Relaxed structures: C2/c VS4(11-1) on P63/mmc BaAgSb(11-20)

1 cell of VS4(11-1) on 1 of BaAgSb(11-20), with [1-10] along [1-100]; the film is strained by +4.5% and +0.1% in the plane and −0.7% along its normal. The learned potential PET-MAD placed the film on the substrate, for up to three pairs of terminations. DFT then relaxed up to 6 Å on each side of the interface, with the rest of the substrate held and the rest of the film rigid, and the same atoms of each slab alone.

The strained slab of C2/c VS4(11-1) alone (64 S and 16 V atoms), relaxed in r2SCAN+rVV10:
80
Lattice="8.3902 0 0 0 9.2083 0 0 0 33.6" pbc="T T F"
S 1.15 5.574 6.648
S 5.208 0.796 6.671
S 7.807 2.782 6.657
S 6.355 4.098 7.188
S 4.243 6.816 7.199
S 2.259 4.265 7.707
S 6.613 9.014 7.724
S 1.903 8.974 7.78
V 6.449 2.108 8.495
V 8.352 4.218 8.481
V 2.241 6.715 8.489
V 4.171 8.81 8.503
S 4.514 6.545 9.194
S 4.145 2.06 9.278
S 8.186 6.519 9.262
S 0.071 2.229 9.782
S 2.16 8.718 9.779
S 5.268 0.762 10.335
S 7 3.536 10.318
S 1.193 5.523 10.322
S 3.526 4.206 12.179
S 6.094 6.155 12.185
S 7.869 8.989 12.165
S 2.552 0.991 12.724
S 4.665 7.504 12.711
S 4.916 3.172 13.214
S 0.566 7.61 13.183
S 0.193 3.159 13.315
V 0.549 0.863 14.011
V 2.477 3 14.007
V 4.743 5.461 14.017
V 6.675 7.606 14
S 2.834 0.711 14.713
S 6.504 0.686 14.805
S 2.466 5.456 14.834
S 0.475 2.866 15.302
S 6.755 5.564 15.298
S 5.325 6.909 15.833
S 7.895 8.861 15.842
S 3.556 4.083 15.859
S 4.255 0.282 17.77
S 6.03 3.116 17.75
S 1.687 7.542 17.764
S 2.826 1.632 18.296
S 0.713 4.326 18.309
S 7.117 1.738 18.767
S 3.077 6.508 18.799
S 6.744 6.495 18.9
V 4.836 1.733 19.585
V 7.1 4.199 19.596
V 0.638 6.336 19.592
V 2.904 8.797 19.602
S 0.995 4.046 20.298
S 4.665 4.022 20.39
S 0.627 8.792 20.419
S 7.026 6.202 20.887
S 4.916 8.9 20.883
S 3.486 1.036 21.418
S 6.056 2.988 21.426
S 1.717 7.419 21.444
S 0.001 1.688 23.25
S 4.306 6.456 23.224
S 2.57 3.683 23.252
S 1.095 4.976 23.8
S 7.423 7.694 23.804
S 1.407 0.686 24.309
S 5.072 0.675 24.341
S 5.432 5.146 24.282
V 7.339 0.498 25.079
V 1.226 2.975 25.094
V 3.133 5.106 25.076
V 5.39 7.604 25.058
S 2.94 7.397 25.849
S 7.666 7.43 25.802
S 7.326 2.955 25.882
S 5.314 0.407 26.338
S 3.252 3.088 26.36
S 0.037 1.615 26.935
S 1.809 4.392 26.936
S 4.373 6.428 26.908
